Relaxed structures from a DFT study of interstitial H near the interface of SiO2 on Si(110)

They can include metastable forms and reference structures, such as a clean host or a free molecule. Learned potentials proposed many of the starting structures, and made any amorphous part.

A periodic cell (H13O146Si304, net moment 1 μB), relaxed in HSE06:
463
Lattice="10.8886 11.5491 0 -10.8886 11.5491 0 -0.1241 0.8352 31.0585" pbc="T T T"
Si 1.526 4.093 0.548
Si -9.374 11.865 0.645
Si 1.525 15.64 0.553
Si 2.869 6.046 0.69
Si -2.933 6.085 0.653
Si 1.442 7.896 0.681
Si -8.156 9.868 0.739
Si 2.729 9.865 0.736
Si 1.514 11.864 0.655
Si -2.958 13.715 0.654
Si 7.93 13.713 0.657
Si -2.927 17.636 0.654
Si 2.864 17.594 0.699
Si 1.444 19.451 0.695
Si -2.836 9.929 0.826
Si 8.062 9.933 0.82
Si -7.975 13.753 0.796
Si 2.915 13.75 0.797
Si -4.211 8.034 0.874
Si 6.687 8.037 0.873
Si -4.265 11.77 0.856
Si 6.625 11.766 0.858
Si -4.21 15.688 0.871
Si 6.675 15.684 0.872
Si 0.03 4.12 2.444
Si 0.029 15.667 2.447
Si 0.014 0.299 2.511
Si -1.38 2.202 2.455
Si -1.37 6.041 2.46
Si 0.011 11.846 2.515
Si -1.382 13.751 2.455
Si -1.367 17.592 2.462
Si -0.007 7.958 2.555
Si -1.348 9.907 2.629
Si -0.005 19.51 2.565
Si -1.345 21.459 2.628
Si 4.072 6.04 2.709
Si -6.891 9.884 2.721
Si 3.997 9.881 2.718
Si 4.07 17.587 2.715
Si -5.51 7.992 2.793
Si 5.383 7.993 2.79
Si -5.542 11.801 2.787
Si 5.346 11.798 2.787
Si -6.827 13.759 2.811
Si 4.063 13.759 2.812
Si -5.483 15.673 2.802
Si 5.406 15.672 2.804
Si 1.288 4.129 4.48
Si -2.697 6.044 4.466
Si 1.298 7.964 4.535
Si -9.592 11.831 4.518
Si 1.296 11.83 4.52
Si -2.702 13.747 4.463
Si 8.187 13.746 4.463
Si 1.288 15.676 4.483
Si -2.697 17.593 4.466
Si 1.299 19.514 4.541
Si 2.654 6.045 4.564
Si -4.057 7.97 4.609
Si 6.833 7.971 4.609
Si -8.253 9.897 4.598
Si -2.705 9.899 4.564
Si 2.635 9.895 4.596
Si 8.184 9.9 4.563
Si -4.065 11.82 4.589
Si 6.823 11.82 4.589
Si -8.253 13.757 4.629
Si 2.635 13.756 4.629
Si -4.048 15.673 4.612
Si 6.842 15.672 4.613
Si 2.653 17.593 4.568
Si -1.387 2.196 6.425
Si -0.038 4.126 6.429
Si -1.389 6.05 6.432
Si -1.387 13.745 6.425
Si -0.039 15.675 6.43
Si -1.389 17.6 6.432
Si -0.033 0.275 6.461
Si 4.06 6.044 6.462
Si -5.463 7.97 6.497
Si -0.032 7.968 6.474
Si 5.426 7.97 6.496
Si -6.83 9.898 6.479
Si -1.379 9.896 6.495
Si 4.058 9.898 6.478
Si -5.463 11.826 6.485
Si -0.033 11.823 6.462
Si 5.425 11.825 6.484
Si -6.829 13.753 6.497
Si 4.06 13.752 6.498
Si -5.456 15.673 6.495
Si 5.433 15.673 6.496
Si 4.06 17.592 6.465
Si -0.032 19.518 6.477
Si -1.379 21.446 6.494
Si 1.34 4.125 8.353
Si 2.706 6.046 8.385
Si -2.756 6.051 8.358
Si -4.117 7.973 8.422
Si 1.349 7.971 8.387
Si 6.772 7.973 8.421
Si -8.18 9.897 8.408
Si -2.756 9.896 8.401
Si 2.708 9.897 8.407
Si 8.132 9.896 8.4
Si -9.541 11.823 8.377
Si -4.113 11.823 8.405
Si 1.347 11.822 8.378
Si 6.775 11.823 8.404
Si -2.753 13.747 8.354
Si 2.702 13.75 8.408
Si 8.136 13.747 8.353
Si -8.186 13.75 8.407
Si -4.11 15.673 8.411
Si 1.34 15.673 8.354
Si 6.779 15.672 8.412
Si -2.756 17.6 8.358
Si 2.706 17.595 8.387
Si 1.349 19.52 8.389
Si -1.383 2.196 10.27
Si -0.027 4.127 10.272
Si 4.061 6.05 10.311
Si -1.384 6.054 10.272
Si -5.468 7.974 10.349
Si -0.015 7.973 10.311
Si 5.42 7.974 10.348
Si -6.829 9.896 10.339
Si -1.378 9.894 10.306
Si 4.059 9.896 10.339
Si -10.911 11.82 10.296
Si -5.472 11.821 10.323
Si -0.022 11.819 10.297
Si 5.417 11.821 10.322
Si -6.831 13.747 10.326
Si -1.383 13.746 10.27
Si 4.057 13.747 10.326
Si -5.471 15.673 10.327
Si -0.027 15.676 10.273
Si 5.417 15.672 10.327
Si -1.384 17.604 10.272
Si 4.061 17.598 10.312
Si -0.015 19.522 10.311
Si -1.378 21.444 10.305
Si 1.331 4.132 12.198
Si -2.742 6.054 12.197
Si 2.698 6.052 12.223
Si 1.337 7.976 12.249
Si -2.729 9.895 12.23
Si 8.159 9.895 12.229
Si -9.557 11.813 12.228
Si -4.097 11.81 12.228
Si 1.331 11.812 12.229
Si 6.791 11.81 12.227
Si -8.21 13.746 12.227
Si -2.747 13.743 12.191
Si 2.678 13.745 12.227
Si 8.142 13.743 12.19
Si -4.098 15.675 12.231
Si 1.331 15.68 12.199
Si 6.79 15.675 12.232
Si -2.742 17.604 12.195
Si 2.698 17.601 12.223
Si 1.338 19.525 12.248
Si -4.1 7.983 12.271
Si 6.789 7.983 12.269
Si -8.189 9.898 12.265
Si 2.699 9.898 12.265
Si -1.364 2.191 14.086
Si -0.026 4.124 14.116
Si -1.387 6.06 14.111
Si 4.084 6.069 14.125
Si -5.468 11.82 14.139
Si 5.419 11.82 14.138
Si -6.816 13.731 14.113
Si -1.365 13.739 14.086
Si 4.071 13.73 14.114
Si -5.478 15.662 14.138
Si -0.026 15.672 14.117
Si 5.409 15.661 14.139
Si -1.386 17.609 14.108
Si 4.084 17.617 14.124
Si -5.47 7.993 14.202
Si -0.018 7.974 14.183
Si 5.418 7.993 14.199
Si -6.848 9.901 14.213
Si -1.388 9.888 14.164
Si 4.039 9.901 14.214
Si -0.022 11.813 14.155
Si -0.018 19.524 14.181
Si -1.387 21.438 14.161
Si -0.022 23.363 14.153
Si 1.464 4.106 15.941
Si 1.464 15.653 15.941
Si -2.816 6.052 15.972
Si 2.718 6.068 16.021
Si -2.812 9.902 16.043
Si 8.077 9.902 16.039
Si -4.101 11.851 16.045
Si 6.788 11.852 16.042
Si -2.677 13.747 16.013
Si 8.212 13.748 16.012
Si -4.098 15.641 16.035
Si 6.79 15.64 16.035
Si -2.816 17.602 15.968
Si 2.717 17.615 16.019
Si 1.298 7.965 16.15
Si -9.558 11.848 16.087
Si 1.328 11.845 16.09
Si -8.114 13.714 16.05
Si 2.773 13.712 16.052
Si 1.301 19.515 16.145
Si -4.186 7.985 16.187
Si 6.704 7.985 16.181
Si -8.219 9.898 16.161
Si 2.669 9.895 16.163
Si 0.177 4.194 17.839
Si -1.387 5.935 17.788
Si 0.177 15.743 17.839
Si -1.385 17.487 17.783
Si -1.25 2.332 17.908
Si -1.474 9.963 17.946
Si -1.249 13.879 17.909
Si -1.469 21.517 17.938
Si 4.036 5.975 17.958
Si -0.216 7.96 17.995
Si -5.429 11.793 17.987
Si -0.047 11.821 18.022
Si 5.461 11.792 17.984
Si -6.761 13.728 17.989
Si 4.128 13.727 17.989
Si -5.425 15.653 17.987
Si 5.465 15.652 17.987
Si 4.035 17.521 17.954
Si -0.214 19.512 17.988
Si -0.044 23.374 18.016
Si -6.904 9.977 18.149
Si 3.99 9.976 18.148
Si -5.615 7.935 18.154
Si 5.282 7.935 18.15
O -2.297 5.506 19.101
O -2.285 14.309 19.12
O 8.604 14.309 19.12
O -2.298 17.058 19.094
H -7.663 13.739 19.178
H 3.227 13.737 19.178
O 0.999 4.335 19.275
O 3.108 5.909 19.311
O -2.354 10.097 19.338
O 8.548 10.112 19.334
O -4.463 11.7 19.316
O 6.428 11.7 19.312
O 0.994 15.888 19.278
O 3.109 17.454 19.308
O -10.031 11.617 19.377
O 0.861 11.614 19.379
O -4.51 15.671 19.365
O 6.379 15.67 19.365
O -7.763 10.303 19.53
O 3.132 10.304 19.53
O -4.823 7.666 19.591
O 6.097 7.671 19.575
Si -2.928 4.135 19.69
Si -2.927 15.687 19.684
Si 1.903 5.319 20.196
Si -3.462 10.841 20.242
Si 7.438 10.851 20.238
Si 1.903 16.872 20.196
Si 0.283 7.918 20.28
Si -9.129 10.672 20.337
Si 1.763 10.665 20.335
Si 0.286 19.473 20.271
O 1.066 9.265 20.715
O 1.057 20.823 20.723
O 1.044 6.563 20.758
O 1.051 18.122 20.757
H -1.034 7.939 20.938
H -1.033 19.486 20.929
Si -4.793 8.182 21.117
Si 6.139 8.178 21.104
O -4.235 9.698 21.082
O 6.681 9.699 21.079
O -2.599 4.128 21.245
O -2.592 15.688 21.238
O -2.809 11.877 21.295
O 8.081 11.895 21.289
O 2.478 4.501 21.451
O 2.476 16.056 21.454
O -8.961 11.468 21.721
O 1.928 11.455 21.724
O -6.273 8.225 21.787
O 4.669 8.198 21.789
O -3.924 7.209 22.094
O -3.859 18.758 22.066
O -5.957 15.515 22.34
O 4.925 15.494 22.344
O -7.819 13.645 22.365
O 3.044 13.645 22.362
Si -7.551 15.229 22.515
Si 3.329 15.226 22.515
Si -2.18 4.599 22.71
Si -2.168 16.146 22.703
O -1.725 6.158 22.79
Si -3.208 12.372 22.78
Si 7.695 12.369 22.785
O 6.595 13.541 22.793
O -4.283 13.565 22.762
O -1.684 17.695 22.798
Si -8.832 12.524 22.934
Si 2.048 12.513 22.933
O -0.95 3.713 23.238
O -0.947 15.245 23.225
Si -2.799 7.272 23.28
Si -2.759 18.816 23.272
O 0.687 1.688 23.421
Si -6.467 8.338 23.39
Si 4.496 8.324 23.394
O -2.506 8.869 23.44
O 0.665 13.201 23.427
Si 6.064 14.947 23.369
Si -4.817 14.961 23.358
O -2.425 20.404 23.444
O -3.549 4.373 23.565
O 7.026 11.137 23.552
O -3.908 11.163 23.556
O -1.886 12.804 23.578
O 9.019 12.817 23.563
O -3.537 15.932 23.561
O 3.31 9.33 23.75
O -7.71 9.277 23.755
Si -0.697 2.29 23.965
O 2.936 4.048 24.048
O 4.114 6.869 24.004
O -5.099 8.927 24.04
O 5.887 8.867 24.034
Si -0.709 13.829 23.963
O 2.923 15.593 24.048
O 4.093 18.417 24
Si -3.692 9.712 24.186
Si 7.27 9.695 24.191
O -8.226 11.771 24.236
O 2.643 11.771 24.245
O 0.902 9.761 24.55
H 0.362 20.753 24.63
O 0.777 21.615 24.643
Si 2.431 10.241 24.744
O -3.063 6.848 24.84
Si -8.514 10.263 24.756
O -5.546 14.809 24.804
O 5.328 14.812 24.815
O -3.035 18.392 24.832
H 0.198 10.146 25.075
Si -6.987 15.34 25.331
Si 3.886 15.34 25.334
Si 3.606 6.686 25.535
Si 3.601 18.242 25.536
O -0.782 2.537 25.571
O 2.007 6.915 25.65
O -0.788 14.083 25.57
O -3.309 9.94 25.74
O 7.64 9.93 25.744
O 1.999 18.497 25.655
O -0.615 7.123 25.948
H -0.922 11.304 25.87
O -0.596 18.701 25.944
O -1.864 4.868 26.128
O 4.027 5.223 26.08
Si -2.095 6.466 26.086
O -1.82 16.431 26.136
O 3.999 16.774 26.083
Si -2.076 18.026 26.086
O -8.007 10.02 26.28
O 2.91 10.05 26.285
H 6.686 12.249 26.262
H -4.231 12.263 26.288
O -7.621 14.229 26.299
O 3.249 14.229 26.302
O -6.525 7.834 26.372
O 4.359 7.835 26.371
Si -1.43 3.442 26.747
Si 0.804 7.047 26.714
Si 0.811 18.584 26.741
Si -4.122 10.892 26.784
Si 6.804 10.882 26.769
Si -1.425 14.992 26.752
O 5.356 10.238 26.963
O -5.572 10.26 26.991
Si -6.814 9.264 27.069
Si 4.095 9.27 27.065
O -2.782 7.029 27.434
O 8.146 14.34 27.449
O -2.748 14.353 27.44
O -2.764 18.584 27.434
O 1.383 12.848 27.612
O -9.498 12.858 27.605
O 0.891 5.809 27.73
O 1.012 8.341 27.651
Si -8.228 13.841 27.732
Si 2.659 13.828 27.737
O 0.888 17.316 27.708
O 1.021 19.857 27.696
O -0.393 3.616 27.978
O -0.393 15.137 27.991
O -3.381 10.878 28.218
O 7.514 10.883 28.218
O -1.006 12.027 28.399
O 9.892 12.027 28.385
O 2.188 3.648 28.482
O -1.186 9.431 28.524
O 2.187 15.177 28.5
O -1.182 20.979 28.53
Si 0.809 4.481 28.611
O -7.032 8.881 28.63
O 3.874 8.9 28.628
O 3.76 13.044 28.626
O -7.131 13.057 28.63
Si 0.807 16.007 28.62
O -3.505 4.948 28.741
O -3.501 16.506 28.733
Si -3.483 6.545 28.798
Si -10.321 12.119 28.778
Si 0.56 12.119 28.794
Si -3.427 14.912 28.803
Si 7.464 14.902 28.806
Si -3.474 18.103 28.796
O -4.995 7.122 28.883
Si 0.379 9.178 28.859
O 1.128 10.612 28.948
Si -1.949 10.804 28.908
Si 8.949 10.81 28.901
O -4.947 14.4 28.89
O 5.943 14.39 28.892
O -4.983 18.684 28.878
Si 0.379 20.731 28.873
O 1.138 22.16 28.941
Si -6.138 7.983 29.643
Si 4.76 7.993 29.64
Si -6.081 13.619 29.716
Si 4.809 13.609 29.716
O -2.611 6.989 30.103
O -2.579 14.475 30.124
O 8.31 14.469 30.129
O -2.602 18.538 30.103
O 0.572 4.841 30.17
O -10.188 12.869 30.206
O 0.695 12.873 30.217
O 0.571 16.392 30.172
O 0.51 8.493 30.312
O 0.5 20.059 30.333
O 3.756 7.004 30.44
O 3.749 18.545 30.448
O -2.066 10.874 30.508
O 8.83 10.887 30.503
O 5.521 12.445 30.578
O -5.367 12.453 30.575
O -5.381 8.98 30.659
O 5.515 8.986 30.662
H -7.337 10.705 30.658
H 3.547 10.709 30.653
O -6.889 14.589 30.725
O 3.996 14.578 30.722
H -5.296 16.577 30.801
H 5.585 16.57 30.805

A periodic cell (H13O146Si304, charge -1), relaxed in HSE06:
463
Lattice="10.8886 11.5491 0 -10.8886 11.5491 0 -0.1241 0.8352 31.0585" pbc="T T T"
Si 1.478 15.641 0.496
Si 1.497 4.112 0.557
Si 1.48 11.882 0.622
Si 7.908 13.731 0.649
Si -2.948 6.1 0.653
Si 2.843 6.07 0.684
Si 1.412 7.914 0.691
Si -8.172 9.879 0.745
Si 2.695 9.884 0.729
Si -9.409 11.864 0.657
Si -2.994 13.758 0.701
Si 2.835 17.594 0.666
Si -2.967 17.692 0.664
Si 1.427 19.461 0.686
Si -2.853 9.952 0.818
Si 8.038 9.954 0.804
Si 6.601 11.787 0.847
Si -8.037 13.759 0.847
Si 2.884 13.767 0.769
Si -4.223 8.052 0.874
Si 6.635 8.081 0.879
Si -4.281 11.796 0.87
Si -4.244 15.734 0.892
Si 6.656 15.703 0.869
Si 0.01 15.687 2.427
Si -0.018 0.304 2.515
Si -1.403 2.215 2.451
Si 0.004 4.137 2.45
Si -1.393 6.058 2.466
Si -0.009 11.866 2.503
Si -1.4 13.773 2.474
Si -1.392 17.611 2.459
Si -0.032 7.976 2.564
Si -1.369 9.927 2.626
Si -0.021 19.523 2.561
Si -1.373 21.466 2.62
Si 4.048 6.06 2.707
Si -6.904 9.891 2.725
Si 3.966 9.903 2.712
Si 4.043 17.592 2.693
Si -5.528 7.995 2.789
Si 5.35 8.017 2.8
Si -5.562 11.812 2.797
Si 5.324 11.814 2.778
Si -6.846 13.774 2.834
Si 4.033 13.771 2.79
Si -5.509 15.697 2.822
Si 5.382 15.681 2.797
Si 1.272 4.139 4.483
Si -2.717 6.052 4.47
Si 1.279 7.977 4.538
Si -9.608 11.839 4.517
Si 1.275 11.844 4.511
Si -2.717 13.759 4.477
Si 8.17 13.755 4.46
Si 1.271 15.689 4.467
Si -2.712 17.605 4.468
Si 1.285 19.522 4.538
Si 2.635 6.058 4.563
Si -4.076 7.978 4.607
Si 6.813 7.98 4.608
Si -8.267 9.905 4.601
Si -2.723 9.909 4.563
Si 2.614 9.911 4.593
Si 8.165 9.908 4.559
Si -4.08 11.831 4.596
Si 6.805 11.83 4.581
Si -8.271 13.766 4.646
Si 2.619 13.768 4.617
Si -4.064 15.685 4.623
Si 6.821 15.68 4.607
Si 2.64 17.602 4.559
Si -1.397 2.201 6.421
Si -0.05 4.132 6.432
Si -1.402 6.056 6.432
Si -1.398 13.753 6.433
Si -0.047 15.682 6.422
Si -1.399 17.606 6.431
Si -0.043 0.279 6.461
Si 4.047 6.05 6.46
Si -5.473 7.975 6.498
Si -0.046 7.974 6.477
Si 5.414 7.975 6.496
Si -6.84 9.904 6.481
Si -1.393 9.902 6.493
Si 4.047 9.904 6.469
Si -5.473 11.832 6.492
Si -0.046 11.831 6.458
Si 5.415 11.832 6.479
Si -6.84 13.759 6.509
Si 4.047 13.758 6.487
Si -5.467 15.68 6.505
Si 5.421 15.677 6.494
Si 4.049 17.598 6.457
Si -0.042 19.523 6.476
Si -1.39 21.451 6.488
Si 1.335 15.675 8.345
Si 1.334 4.126 8.355
Si 2.7 6.048 8.385
Si -2.762 6.052 8.361
Si -4.123 7.974 8.422
Si 1.342 7.972 8.386
Si 6.768 7.974 8.418
Si -8.185 9.899 8.411
Si -2.762 9.898 8.403
Si 2.702 9.898 8.397
Si 8.128 9.897 8.397
Si -9.547 11.824 8.378
Si -4.118 11.825 8.41
Si 1.34 11.824 8.371
Si 6.771 11.824 8.397
Si -2.758 13.75 8.362
Si 8.132 13.748 8.352
Si -8.192 13.752 8.418
Si 2.697 13.751 8.401
Si -4.115 15.675 8.418
Si 6.773 15.673 8.408
Si -2.76 17.601 8.359
Si 2.702 17.596 8.383
Si 1.344 19.522 8.387
Si -1.382 2.194 10.268
Si -0.027 4.125 10.277
Si 4.062 6.047 10.308
Si -1.386 6.051 10.273
Si -0.016 7.969 10.312
Si 5.423 7.97 10.345
Si -6.829 9.894 10.342
Si -1.379 9.891 10.307
Si 4.061 9.892 10.322
Si -10.91 11.817 10.3
Si -5.471 11.818 10.331
Si -0.022 11.816 10.294
Si 5.418 11.818 10.317
Si -6.831 13.745 10.334
Si -1.383 13.743 10.275
Si 4.058 13.743 10.318
Si -5.47 15.67 10.335
Si -0.025 15.672 10.269
Si 5.417 15.669 10.325
Si -1.382 17.6 10.27
Si 4.061 17.596 10.307
Si -0.014 19.519 10.312
Si -1.377 21.441 10.302
Si -5.468 7.971 10.352
Si 1.337 4.124 12.201
Si -2.739 6.046 12.198
Si 2.705 6.044 12.222
Si 1.342 7.966 12.246
Si -2.724 9.887 12.234
Si 2.705 9.888 12.242
Si 8.167 9.889 12.227
Si -9.55 11.807 12.23
Si -4.092 11.802 12.234
Si 1.337 11.804 12.221
Si 6.798 11.804 12.22
Si -8.203 13.739 12.236
Si -2.74 13.735 12.199
Si 2.686 13.736 12.221
Si 8.148 13.738 12.191
Si -4.092 15.667 12.239
Si 1.34 15.671 12.192
Si 6.793 15.667 12.23
Si -2.732 17.594 12.196
Si 2.704 17.594 12.222
Si 1.344 19.518 12.249
Si -4.096 7.976 12.273
Si 6.799 7.974 12.262
Si -8.182 9.892 12.271
Si -1.354 2.182 14.086
Si -0.015 4.114 14.122
Si -1.38 6.047 14.111
Si 4.099 6.053 14.119
Si -0.011 11.801 14.148
Si 5.432 11.81 14.13
Si -6.804 13.72 14.122
Si -1.355 13.726 14.094
Si 4.08 13.719 14.109
Si -0.01 15.656 14.112
Si 5.419 15.651 14.14
Si -1.366 17.592 14.103
Si 4.093 17.608 14.123
Si -5.458 7.982 14.209
Si -0.01 7.959 14.181
Si 5.436 7.977 14.192
Si -6.837 9.891 14.22
Si -1.377 9.876 14.165
Si 4.057 9.886 14.175
Si -5.454 11.809 14.151
Si -5.461 15.647 14.152
Si -0.005 19.513 14.183
Si -1.372 21.429 14.158
Si -0.009 23.356 14.157
Si 1.48 4.091 15.947
Si 1.476 15.64 15.939
Si -2.799 6.036 15.979
Si 2.739 6.049 16.016
Si 8.097 9.889 16.035
Si 6.804 11.839 16.035
Si -2.649 13.727 16.035
Si 2.784 13.696 16.047
Si 8.227 13.738 16.015
Si 6.799 15.627 16.038
Si -2.783 17.573 15.966
Si 2.73 17.602 16.018
Si 1.313 7.944 16.142
Si -2.79 9.887 16.051
Si 2.683 9.873 16.103
Si -9.543 11.837 16.094
Si -4.082 11.836 16.056
Si 1.341 11.827 16.079
Si -8.094 13.702 16.065
Si -4.075 15.619 16.05
Si -4.166 7.973 16.192
Si 6.747 7.955 16.161
Si -8.206 9.885 16.169
Si 1.312 19.502 16.15
Si -1.362 5.918 17.796
Si 0.199 15.725 17.845
Si -1.367 17.465 17.795
Si -1.23 2.319 17.915
Si 0.207 4.178 17.856
Si 4.073 5.95 17.944
Si -1.219 13.858 17.941
Si -1.456 21.5 17.941
Si -0.19 7.942 18.001
Si -1.454 9.947 17.961
Si 4.04 9.902 18.042
Si -5.403 11.773 18.005
Si -0.011 11.791 18.031
Si 5.467 11.763 17.967
Si -6.732 13.71 18.003
Si 4.137 13.701 17.986
Si -5.386 15.63 18.016
Si 5.471 15.632 17.992
Si 4.052 17.514 17.953
Si -0.2 19.495 17.997
Si -0.032 23.357 18.023
Si 5.338 7.894 18.116
Si -5.594 7.924 18.16
Si -6.887 9.963 18.157
O -2.283 5.493 19.102
O -2.257 14.3 19.139
O 8.62 14.298 19.122
O -2.279 17.043 19.102
H -7.64 13.72 19.187
H 3.234 13.704 19.172
O 1.047 4.311 19.282
O 3.127 5.925 19.282
O -2.342 10.081 19.34
O 8.553 10.097 19.33
O 0.945 11.546 19.34
O -4.44 11.682 19.329
O 6.423 11.664 19.3
O 1.035 15.879 19.264
O 3.114 17.479 19.295
O 3.138 10.091 19.397
O -10.018 11.598 19.382
O -4.473 15.655 19.391
O 6.394 15.654 19.363
O -7.751 10.289 19.534
O -4.804 7.661 19.596
O 6.101 7.663 19.572
Si -2.914 4.123 19.695
Si -2.887 15.674 19.734
Si 1.96 5.301 20.197
Si 7.438 10.831 20.237
Si 1.931 16.861 20.197
Si 0.318 7.882 20.287
Si 1.857 10.574 20.268
Si -9.115 10.656 20.346
Si -3.426 10.845 20.271
Si 0.301 19.453 20.283
O 1.079 9.236 20.731
O 1.074 20.805 20.728
O 1.084 6.528 20.771
O 1.064 18.101 20.761
H -1.004 7.885 20.936
H -1.02 19.47 20.933
Si -4.765 8.177 21.125
Si 6.132 8.161 21.109
O -4.198 9.686 21.094
O 6.691 9.678 21.079
O -2.582 4.12 21.248
O -2.761 11.879 21.295
O 8.079 11.888 21.273
O -2.532 15.693 21.275
O 2.598 4.491 21.424
O 2.541 16.048 21.427
O 2.283 11.364 21.573
O -8.951 11.455 21.727
O -6.243 8.22 21.796
O 4.653 8.207 21.776
O -3.896 7.189 22.088
O -3.878 18.734 22.07
O -7.795 13.628 22.345
O 3.176 13.62 22.309
O 4.978 15.522 22.343
O -5.858 15.429 22.357
Si -7.458 15.199 22.504
Si 3.382 15.198 22.488
Si -2.153 4.583 22.714
Si 2.053 12.504 22.713
O 0.594 13.115 22.723
O -1.697 6.14 22.799
Si -3.008 12.363 22.835
Si 7.71 12.364 22.776
O 6.623 13.545 22.796
Si -2.063 16.101 22.762
O -1.664 17.693 22.831
Si -8.808 12.522 22.933
O -4.123 13.541 22.864
O -0.917 3.701 23.231
Si -2.785 7.245 23.284
O -0.833 15.236 23.252
Si -2.77 18.784 23.276
O 0.714 1.686 23.427
Si -6.419 8.344 23.403
Si 4.451 8.363 23.377
Si -4.706 14.929 23.41
Si 6.089 14.949 23.377
O -2.454 20.386 23.425
O -2.443 8.823 23.457
O 7.043 11.136 23.544
O -1.653 12.715 23.544
O 9.049 12.802 23.539
O -3.508 4.356 23.583
O -3.775 11.144 23.562
O -3.467 15.945 23.593
O 3.246 9.348 23.73
O -7.65 9.303 23.765
Si -0.678 2.276 23.961
O 3.003 4.038 24.025
O 4.075 6.905 23.993
O -5.035 8.918 24.027
O 5.84 8.907 24.018
Si -0.433 13.785 23.995
O 2.959 15.575 24.013
O 4.1 18.432 24.01
O 2.502 11.814 24.137
Si -3.616 9.701 24.195
Si 7.252 9.684 24.174
O -8.207 11.779 24.242
H 0.459 9.048 24.559
O 0.78 9.947 24.592
H 0.389 20.744 24.615
O 0.803 21.607 24.596
Si -8.493 10.267 24.75
Si 2.351 10.307 24.687
O -3.062 6.814 24.842
H 0.793 13.889 24.827
O -5.489 14.83 24.843
O 5.352 14.819 24.822
O -3.08 18.422 24.845
Si 3.889 15.328 25.316
Si -6.939 15.36 25.329
Si 3.59 6.718 25.527
O -1.305 14.062 25.508
Si 3.574 18.236 25.533
O -0.788 2.526 25.568
O 1.982 6.936 25.654
O 7.614 9.917 25.731
O 1.971 18.49 25.65
O -3.28 9.889 25.764
O -0.612 7.15 25.938
O -0.639 18.734 25.95
O -1.819 4.876 26.144
O 4.023 5.256 26.067
Si -2.088 6.468 26.088
O 3.976 16.766 26.069
Si -2.132 18.074 26.115
O 2.88 10.104 26.224
H 6.704 12.259 26.229
O -8.024 10.023 26.285
H -4.191 12.241 26.264
O 3.277 14.219 26.3
O -7.602 14.262 26.302
O -1.928 16.501 26.259
O -6.556 7.824 26.385
O 4.32 7.878 26.368
Si -1.424 3.433 26.749
Si 0.793 7.044 26.738
Si 6.791 10.893 26.743
Si -1.601 14.981 26.732
Si 0.771 18.573 26.731
Si -4.106 10.872 26.766
O -5.574 10.256 26.94
O 5.328 10.286 26.942
Si 4.052 9.331 27.028
Si -6.818 9.27 27.058
O -2.77 7.027 27.439
O 8.135 14.354 27.441
O -2.818 18.691 27.448
O -2.902 14.419 27.536
O 1.368 12.825 27.585
O -9.483 12.87 27.605
O 0.855 5.789 27.725
O 1.004 8.324 27.686
Si 2.626 13.824 27.708
Si -8.214 13.859 27.727
O 0.819 17.301 27.692
O 1.011 19.838 27.702
O -0.47 15.092 27.931
O -0.393 3.582 27.99
O -3.419 10.848 28.23
O 7.508 10.899 28.193
O -1.039 12.018 28.377
O 9.894 12.041 28.379
O 2.188 3.658 28.487
O -1.213 9.419 28.54
O 2.119 15.164 28.463
O -1.187 20.998 28.514
Si 0.797 4.466 28.617
O -7.026 8.915 28.628
O 3.836 8.975 28.603
O -7.121 13.083 28.635
O 3.723 13.056 28.628
Si 0.715 15.964 28.565
O -3.533 4.958 28.737
Si -3.489 6.555 28.797
Si -10.316 12.125 28.767
Si 0.526 12.121 28.759
Si 7.443 14.913 28.794
O -3.523 16.612 28.834
Si -3.506 18.205 28.814
O -4.993 7.149 28.884
O 5.864 7.217 28.886
Si 0.352 9.184 28.869
Si -1.976 10.802 28.897
Si 8.94 10.825 28.882
O 5.925 14.392 28.878
Si -3.492 15.016 28.889
Si 0.371 20.737 28.858
O 1.137 22.164 28.922
O 1.097 10.616 28.956
O -5.025 14.555 29.021
Si -6.146 8.004 29.636
Si 4.705 8.066 29.627
Si 4.779 13.624 29.7
Si -6.121 13.662 29.759
O -2.617 6.986 30.107
O 8.288 14.484 30.122
O 0.509 16.358 30.134
O -2.641 18.663 30.123
O 0.556 4.837 30.174
O -10.189 12.868 30.204
O 0.66 12.88 30.189
O -2.614 14.546 30.182
O 0.479 8.503 30.328
O 0.477 20.084 30.33
O 3.699 7.065 30.416
O 3.736 18.561 30.431
O -2.087 10.891 30.503
O 8.803 10.899 30.486
H 3.513 10.724 30.648
O -5.383 12.49 30.591
O 5.49 12.466 30.575
O -5.401 8.995 30.669
O 5.45 9.039 30.68
H -7.355 10.732 30.663
O 3.979 14.605 30.708
O -6.968 14.584 30.773
H -5.355 16.606 30.843
H 5.568 16.592 30.801
